Relaxed structures: Fddd TiSi2(010) on P63/mmc Ti3Al(0001)

4 cells of TiSi2(010) on 3 of Ti3Al(0001), with [10-1] along [1-100]; the film is strained by +4.1% and +1.2% in the plane and −0.3% along its normal. The learned potential PET-MAD placed the film on the substrate, for up to three pairs of terminations. DFT then relaxed up to 6 Å on each side of the interface, with the rest of the substrate held and the rest of the film rigid, and the same atoms of each slab alone.

The interface (15 Al, 48 Si and 69 Ti atoms), relaxed in r2SCAN+rVV10:
132
Lattice="0 9.9428 0 -8.6107 -4.9714 0 0 0 35.84" pbc="T T F"
Al -2.874 -1.66 6.897
Al -5.745 3.312 6.897
Al -0.004 3.312 6.897
Ti -5.744 -1.764 7.001
Ti -7.267 0.877 6.997
Ti -4.223 0.874 7.004
Ti -1.526 0.877 6.997
Ti -2.873 3.208 7.001
Ti -7.094 5.845 7.004
Ti -4.396 5.848 6.997
Ti -1.353 5.845 7.004
Ti -0.003 8.179 7.001
Ti -8.609 -3.287 9.226
Ti -7.195 -0.84 9.225
Ti -4.283 -0.839 9.228
Ti -1.455 -0.84 9.225
Ti -5.739 1.684 9.226
Ti -7.153 4.133 9.228
Ti -4.325 4.131 9.225
Ti -1.413 4.133 9.228
Ti -2.869 6.656 9.226
Al -5.74 -3.313 9.283
Al -2.869 1.658 9.283
Al 0.001 6.629 9.283
Ti -7.146 -4.126 11.568
Ti -5.74 -1.692 11.568
Al -2.87 -1.657 11.568
Ti -7.205 0.846 11.568
Ti -4.276 0.846 11.568
Ti -1.465 0.846 11.568
Al -5.74 3.314 11.568
Ti -2.87 3.28 11.568
Al 0 3.314 11.568
Ti -4.335 5.817 11.568
Ti -1.405 5.817 11.568
Ti 0 8.251 11.568
Al -5.741 -3.298 13.791
Ti -4.277 -0.87 13.835
Al -2.862 1.641 13.839
Al -0.008 6.631 13.817
Ti -2.875 6.679 13.843
Ti -8.485 -3.288 13.884
Ti -1.497 -0.851 13.851
Ti -7.259 -0.734 13.894
Ti -5.868 1.688 13.888
Ti -4.261 4.009 13.893
Ti -1.47 4.017 13.881
Ti -7.065 4.252 13.903
Ti -5.759 -1.72 16.028
Ti -4.354 0.842 16.015
Ti -1.398 0.813 16.038
Ti -4.397 5.804 15.992
Ti -1.4 5.759 16.009
Ti -0.013 8.295 15.983
Al -5.702 3.257 16.09
Al -0.062 3.361 16.08
Al -2.872 8.272 16.2
Ti -7.19 0.783 17.159
Ti -2.871 3.268 17.16
Ti -7.171 5.748 17.174
Si -2.884 0.681 18.031
Si -2.904 5.753 18.023
Si -7.175 -1.73 18.09
Si -4.979 -0.472 18.123
Si -7.238 3.231 18.078
Si -0.722 7.046 18.069
Si -0.717 2.047 18.165
Si -4.981 4.557 18.154
Ti -5.039 2.056 19.047
Ti -5.037 -2.892 19.086
Ti -0.737 -0.405 19.093
Ti -0.771 4.612 19.057
Si -6.855 -0.081 19.727
Si -2.573 2.355 19.737
Si -6.842 4.838 19.755
Si -2.502 7.33 19.759
Ti -7.768 -2.733 20.367
Ti -3.482 -0.239 20.391
Ti -7.806 2.243 20.381
Ti -3.479 4.73 20.37
Si -5.563 1.066 21.366
Si -1.255 3.537 21.358
Si -5.548 6.032 21.377
Si -1.249 8.525 21.391
Si -5.585 -1.45 21.575
Si -1.284 1.039 21.566
Si -5.6 3.518 21.567
Si -1.303 6 21.568
Ti -7.741 -0.198 22.299
Ti -3.434 2.284 22.308
Ti -7.734 4.782 22.329
Ti -3.429 7.262 22.336
Si -7.749 -2.69 23.18
Si -3.444 -0.204 23.18
Si -7.749 2.282 23.18
Si -3.444 4.767 23.18
Si -5.596 1.038 23.81
Si -1.291 3.524 23.81
Si -5.596 6.01 23.81
Si -1.291 8.495 23.81
Ti -5.598 -1.444 24.532
Ti -1.292 1.042 24.532
Ti -5.598 3.527 24.532
Ti -1.292 6.013 24.532
Si -7.749 -0.204 25.204
Si -3.443 2.282 25.204
Si -7.749 4.768 25.204
Si -3.443 7.253 25.204
Si -7.762 -2.7 25.779
Si -3.456 -0.215 25.779
Si -7.762 2.271 25.779
Si -3.456 4.757 25.779
Ti -5.596 1.056 26.534
Ti -1.291 3.541 26.534
Ti -5.596 6.027 26.534
Ti -1.291 8.513 26.534
Si -5.582 -1.453 27.361
Si -1.277 1.032 27.361
Si -5.582 3.518 27.361
Si -1.277 6.004 27.361
Si -7.826 -0.216 27.709
Si -3.52 2.27 27.709
Si -7.826 4.756 27.709
Si -3.52 7.242 27.709
Ti -7.722 -2.725 28.486
Ti -3.417 -0.239 28.486
Ti -7.722 2.246 28.486
Ti -3.417 4.732 28.486
Si -5.924 0.322 29.08
Si -1.619 2.808 29.08
Si -5.924 5.294 29.08
Si -1.619 7.779 29.08

The strained slab of Fddd TiSi2(010) alone (48 Si and 24 Ti atoms), relaxed in r2SCAN+rVV10:
72
Lattice="0 9.9428 0 -8.6107 -4.9714 0 0 0 25.6" pbc="T T F"
Si -7.856 -3.096 7.175
Si -3.551 -0.61 7.175
Si -7.856 1.876 7.175
Si -3.551 4.361 7.175
Ti -5.541 0.972 7.765
Ti -1.236 3.458 7.765
Ti -5.541 5.943 7.765
Ti -1.236 8.429 7.765
Si -5.684 -1.504 8.311
Si -1.379 0.981 8.311
Si -5.684 3.467 8.311
Si -1.379 5.953 8.311
Si -7.74 -0.161 8.857
Si -3.434 2.324 8.857
Si -7.74 4.81 8.857
Si -3.434 7.296 8.857
Ti -7.752 -2.664 9.781
Ti -3.447 -0.178 9.781
Ti -7.752 2.307 9.781
Ti -3.447 4.793 9.781
Si -5.618 1.03 10.467
Si -1.313 3.515 10.467
Si -5.618 6.001 10.467
Si -1.313 8.487 10.467
Si -5.611 -1.443 11.021
Si -1.306 1.043 11.021
Si -5.611 3.529 11.021
Si -1.306 6.015 11.021
Ti -7.763 -0.192 11.679
Ti -3.458 2.294 11.679
Ti -7.763 4.78 11.679
Ti -3.458 7.265 11.679
Si -7.757 -2.678 12.486
Si -3.451 -0.193 12.486
Si -7.757 2.293 12.486
Si -3.451 4.779 12.486
Si -5.604 1.05 13.116
Si -1.298 3.535 13.116
Si -5.604 6.021 13.116
Si -1.298 8.507 13.116
Ti -5.605 -1.433 13.838
Ti -1.3 1.053 13.838
Ti -5.605 3.539 13.838
Ti -1.3 6.024 13.838
Si -7.756 -0.192 14.509
Si -3.451 2.293 14.509
Si -7.756 4.779 14.509
Si -3.451 7.265 14.509
Si -7.769 -2.689 15.084
Si -3.464 -0.203 15.084
Si -7.769 2.282 15.084
Si -3.464 4.768 15.084
Ti -5.604 1.067 15.839
Ti -1.298 3.553 15.839
Ti -5.604 6.039 15.839
Ti -1.298 8.524 15.839
Si -5.59 -1.442 16.667
Si -1.284 1.044 16.667
Si -5.59 3.53 16.667
Si -1.284 6.015 16.667
Si -7.833 -0.204 17.015
Si -3.528 2.282 17.015
Si -7.833 4.767 17.015
Si -3.528 7.253 17.015
Ti -7.729 -2.714 17.792
Ti -3.424 -0.228 17.792
Ti -7.729 2.258 17.792
Ti -3.424 4.744 17.792
Si -5.932 0.334 18.385
Si -1.627 2.82 18.385
Si -5.932 5.305 18.385
Si -1.627 7.791 18.385
